Relaxed crystal structures

La6MoO12 (R-3), relaxed in r2SCAN+U:
{"group": "R-3", "cell": {"a": 10.297, "c": 9.935}, "sites": [["La", "18f", 0.0481, 0.2565, 0.6487], ["Mo", "3a", 0, 0, 0], ["O", "18f", 0.0374, 0.2277, 0.4045], ["O", "18f", 0.0402, 0.1754, 0.894]]}

Ba3Mo2O9 (R-3c), relaxed in r2SCAN+U:
{"group": "R-3c", "cell": {"a": 10.137, "c": 13.934}, "sites": [["Ba", "18e", 0.3271, 0, 0.25], ["Mo", "12c", 0, 0, 0.144], ["O", "18e", 0.854, 0, 0.25], ["O", "36f", 0.0006, 0.1611, 0.4102]]}

SrMoO4 (I41/a), relaxed in r2SCAN+U:
{"group": "I4_1/a", "origin": 2, "cell": {"a": 5.414, "c": 11.971}, "sites": [["Sr", "4a", 0, 0.25, 0.125], ["Mo", "4b", 0, 0.25, 0.625], ["O", "16f", 0.1386, 0.0141, 0.7066]]}

Sc2MoO6 (P321), relaxed in r2SCAN+U:
{"group": "P321", "cell": {"a": 8.719, "c": 4.769}, "sites": [["Sc", "3e", 0.3664, 0, 0], ["Sc", "3f", 0.7026, 0, 0.5], ["Mo", "1a", 0, 0, 0], ["Mo", "2d", "1/3", "2/3", 0.4999], ["O", "6g", 0.1211, 0.9119, 0.7773], ["O", "6g", 0.419, 0.5436, 0.7248], ["O", "6g", 0.2337, 0.7768, 0.2745]]}
